Relaxed structures from a DFT study of a recoiling As atom in GaAs (F-43m); bonded to 4 Ga, 144-atom cell at 0 K, 48° from pointing at a bonded neighbour, on a line that passes 1.6 Å from the Ga atom 4.4 Å ahead

They can include metastable forms, forms that only their symmetry keeps from distorting, and reference structures, such as a clean host or a free molecule. Many lattices were held, and may come from another functional. Learned potentials proposed many of the starting structures, and made any amorphous part.

A supercell after a recoil (72 As and 72 Ga atoms), relaxed in r2SCAN:
144
Lattice="11.3395 -8.5046 -8.5046 11.3395 -8.5046 8.5046 -11.3395 -8.5046 8.5046" pbc="T T T"
Ga 8.484 -8.571 -5.687
Ga 11.386 -11.411 -5.573
As 15.283 -12.729 -4.275
As 7.075 -10.003 -4.264
As 12.86 -10.083 -4.07
Ga 11.318 -8.638 -2.856
Ga 8.477 -11.435 -2.839
Ga 5.651 -8.595 -2.849
Ga 14.306 -11.44 -2.378
As 7.075 -12.855 -1.41
As 12.632 -12.923 -1.377
As 4.26 -10.02 -1.399
As 9.881 -10.012 -1.417
As 7.056 -7.186 -1.416
As 4.255 -4.34 -1.404
As 15.235 -15.77 -1.232
Ga 2.858 -14.292 0.048
Ga 8.48 -14.28 0.014
Ga 11.265 -11.457 -0.013
Ga 0.022 -11.426 0.005
Ga 5.674 -11.446 0.037
Ga 2.846 -8.599 0.024
Ga 8.472 -8.602 -0.001
Ga 5.658 -5.765 0.015
Ga 2.845 -2.923 0.025
Ga 0.032 -0.085 0.058
Ga 14.021 -14.169 0.19
As 15.655 -12.678 1.202
As 7.081 -15.704 1.441
As 18.404 -15.632 1.399
As 9.892 -12.864 1.445
As -1.397 -12.823 1.445
As 12.758 -10.086 1.414
As 1.429 -10.021 1.44
As -1.424 -7.188 1.423
As 1.322 -4.306 1.363
As 1.47 -15.721 1.492
As 12.686 -15.727 1.489
As 4.274 -12.887 1.476
As 7.061 -9.99 1.456
As 4.235 -7.152 1.452
As -1.391 -1.499 1.471
Ga 16.933 -14.161 2.731
Ga -2.957 -11.396 2.73
Ga 0.015 -14.277 2.846
Ga 14.256 -11.495 2.8
Ga 8.481 -11.438 2.84
Ga -0.047 -8.629 2.834
Ga 11.365 -8.608 2.836
Ga -2.836 -5.768 2.837
Ga 2.672 -5.75 2.754
Ga 8.498 -17.113 2.859
Ga 14.183 -17.1 2.853
Ga 5.664 -14.349 2.92
Ga 11.304 -14.28 2.885
Ga 2.854 -11.435 2.855
Ga 5.657 -8.53 2.918
Ga 2.87 -17.15 2.962
As 7.562 -7.36 4.049
As 15.614 -15.656 4.214
As 12.808 -12.882 4.238
As -4.282 -12.849 4.211
As -1.49 -10.056 4.209
As 10.025 -10.114 4.24
As -4.261 -7.203 4.237
As 7.113 -18.519 4.302
As 12.788 -18.517 4.277
As -1.427 -15.686 4.252
As 9.904 -15.692 4.293
As 1.436 -12.87 4.265
As 7.076 -12.853 4.263
As 4.24 -9.999 4.307
As 1.341 -7.215 4.251
As -1.438 -4.345 4.261
As 4.356 -15.839 4.41
As 4.533 -6.434 5.085
Ga 8.639 -19.87 5.646
Ga -2.887 -14.287 5.643
Ga 2.922 -14.286 5.632
Ga -0.088 -11.502 5.631
Ga 6.694 -5.755 5.576
Ga 14.186 -19.948 5.698
Ga 11.376 -17.076 5.691
Ga 14.208 -14.283 5.673
Ga 8.5 -14.245 5.682
Ga 11.432 -11.484 5.684
Ga -5.672 -11.445 5.664
Ga 5.685 -11.426 5.682
Ga 2.654 -8.721 5.708
Ga 8.713 -8.709 5.719
Ga -2.86 -8.628 5.668
Ga -5.666 -5.79 5.675
Ga -0.077 -5.811 5.67
Ga 5.725 -17.335 6.023
As 1.439 -15.679 7.006
As 12.788 -21.374 7.123
As 9.976 -18.464 7.119
As 7.142 -15.655 7.115
As 12.783 -15.665 7.108
As -1.473 -12.891 7.077
As 4.264 -12.84 7.091
As 9.918 -12.824 7.073
As 1.283 -10.128 7.111
As -4.267 -10.039 7.101
As 7.117 -9.987 7.082
As 12.776 -10.002 7.108
As -7.075 -7.202 7.116
As -1.466 -7.217 7.103
As 7.146 -21.09 7.154
Ga 5.122 -19.41 7.527
Ga 0.049 -14.247 8.443
Ga 8.513 -22.704 8.543
Ga 5.7 -14.25 8.483
Ga 11.289 -14.271 8.479
Ga -2.849 -11.444 8.525
Ga 2.833 -11.435 8.497
Ga 8.529 -11.412 8.534
Ga -5.674 -8.638 8.549
Ga -0.041 -8.618 8.521
Ga 5.673 -8.543 8.466
Ga 8.471 -17.113 8.564
Ga 2.606 -16.868 8.736
As 6.909 -18.611 9.701
As -1.307 -15.719 9.814
As 4.305 -15.674 9.944
As 1.437 -12.853 9.915
As 7.091 -12.841 9.928
As -1.43 -10.036 9.948
As 4.252 -9.988 9.892
As -4.236 -12.886 9.954
As -7.072 -10.066 10.001
Ga -2.605 -14.229 11.202
Ga 5.732 -17.187 11.296
Ga 0.051 -11.41 11.339
Ga 5.664 -11.419 11.323
Ga 2.839 -14.256 11.358
Ga -5.629 -11.49 11.436
As 4.262 -18.529 12.747
As 1.444 -15.703 12.763
As -1.323 -12.841 12.756
As 4.266 -12.847 12.765
Ga 2.865 -17.119 14.184
Ga 0.051 -14.276 14.192
As -1.381 -15.654 15.638

A supercell after a recoil (72 As and 72 Ga atoms), relaxed in r2SCAN:
144
Lattice="11.3395 -8.5046 -8.5046 11.3395 -8.5046 8.5046 -11.3395 -8.5046 8.5046" pbc="T T T"
Ga 8.536 -8.591 -5.673
Ga 11.445 -11.357 -5.585
As 7.101 -10.015 -4.261
As 12.957 -10.165 -4.069
Ga 11.391 -8.688 -2.95
Ga 8.527 -11.434 -2.851
Ga 5.668 -8.616 -2.843
As 15.33 -14.498 -2.425
Ga 14.953 -12.004 -2.143
As 7.098 -12.849 -1.442
As 4.255 -10.011 -1.408
As 9.915 -9.98 -1.445
As 7.067 -7.185 -1.43
As 4.271 -4.322 -1.425
As 12.739 -12.819 -1.317
As 15.118 -16.189 -0.799
Ga 2.84 -14.268 0.015
Ga 8.523 -14.247 -0.018
Ga 0.023 -11.412 0.024
Ga 5.686 -11.433 -0.016
Ga 11.276 -11.406 -0.014
Ga 2.858 -8.578 0.022
Ga 8.496 -8.591 -0.024
Ga 0.016 -5.75 0.023
Ga 5.677 -5.747 -0.013
Ga 2.841 -2.929 0.001
Ga 0.013 -0.093 0.012
Ga 13.918 -14.298 0.269
As 1.428 -15.69 1.427
As 7.105 -15.661 1.397
As 18.472 -15.658 1.428
As 15.585 -12.906 1.406
As -1.411 -12.834 1.414
As 4.256 -12.826 1.416
As 9.9 -12.827 1.437
As 12.746 -10.053 1.441
As 1.432 -9.986 1.437
As 7.079 -10.005 1.41
As -1.432 -7.189 1.401
As 4.263 -7.135 1.43
As 1.426 -4.327 1.443
As -1.373 -1.515 1.449
As 12.571 -15.759 1.607
Ga -2.921 -11.42 2.739
Ga 8.557 -17.045 2.813
Ga 0.003 -14.266 2.823
Ga 17.011 -14.278 2.839
Ga 5.69 -14.236 2.807
Ga 14.229 -11.46 2.839
Ga 8.485 -11.416 2.834
Ga 0.006 -8.553 2.849
Ga 5.668 -8.566 2.821
Ga 11.333 -8.581 2.849
Ga -2.8 -5.75 2.835
Ga 2.746 -17.189 2.87
Ga 14.172 -17.127 2.871
Ga 11.251 -14.231 2.931
Ga 2.856 -11.395 2.851
Ga 2.924 -5.662 2.887
As 4.416 -4.052 4.028
As 7.253 -7.223 4.116
As 7.172 -18.51 4.218
As 4.21 -15.666 4.194
As -4.253 -12.847 4.234
As 1.428 -12.845 4.233
As -1.461 -10.021 4.178
As -4.242 -7.189 4.211
As -1.376 -4.328 4.244
As 12.761 -18.529 4.284
As -1.394 -15.689 4.252
As 9.885 -15.658 4.33
As 15.596 -15.693 4.255
As 7.076 -12.83 4.267
As 12.772 -12.84 4.258
As 4.263 -9.965 4.284
As 9.937 -10.03 4.251
As 1.461 -7.15 4.262
Ga 6.094 -5.478 5.255
Ga 5.926 -16.833 5.388
Ga -2.855 -14.302 5.643
Ga -0.088 -11.488 5.606
Ga -2.81 -8.584 5.637
Ga -5.652 -5.772 5.644
Ga 8.628 -19.88 5.696
Ga 14.171 -19.941 5.702
Ga 11.388 -17.052 5.69
Ga 14.202 -14.252 5.671
Ga 2.872 -14.221 5.666
Ga 8.484 -14.226 5.709
Ga -5.649 -11.421 5.661
Ga 5.681 -11.39 5.677
Ga 11.361 -11.429 5.674
Ga 2.718 -8.697 5.724
Ga 8.556 -8.587 5.668
Ga 0.052 -5.723 5.68
As 7.223 -21.297 7.043
As 1.422 -15.687 6.996
As -1.443 -12.892 7.046
As 12.76 -21.353 7.112
As 9.992 -18.456 7.106
As 7.073 -15.665 7.145
As 12.796 -15.649 7.106
As 4.253 -12.799 7.089
As 9.938 -12.837 7.107
As 1.278 -10.119 7.078
As -4.23 -9.988 7.059
As 7.127 -9.997 7.089
As 12.766 -10.01 7.09
As -1.4 -7.157 7.066
As -7.087 -7.141 7.054
Ga 5.381 -20.043 8.155
Ga -5.654 -8.534 8.436
Ga 8.545 -22.76 8.484
Ga 8.482 -17.151 8.528
Ga 0.027 -14.256 8.458
Ga 5.645 -14.208 8.51
Ga -2.815 -11.43 8.454
Ga 2.811 -11.41 8.511
Ga 8.538 -11.411 8.527
Ga -0.041 -8.607 8.503
Ga 5.76 -8.675 8.626
Ga 2.587 -16.856 8.737
As 6.922 -18.615 9.735
As -7.101 -9.894 9.819
As -1.361 -15.691 9.853
As 4.282 -15.659 9.95
As 1.419 -12.851 9.914
As -4.207 -12.829 9.864
As 7.104 -12.843 9.93
As -1.43 -10.028 9.916
As 4.263 -10.078 9.992
Ga -5.576 -11.232 11.12
Ga -2.74 -14.247 11.248
Ga 5.708 -17.16 11.299
Ga 0.017 -11.417 11.336
Ga 2.816 -14.244 11.367
Ga 5.675 -11.471 11.382
As -1.386 -12.835 12.739
As 4.266 -18.511 12.752
As 1.419 -15.682 12.767
As 4.249 -12.858 12.786
Ga 2.844 -17.102 14.176
Ga 0.012 -14.249 14.18
As -1.384 -15.683 15.592
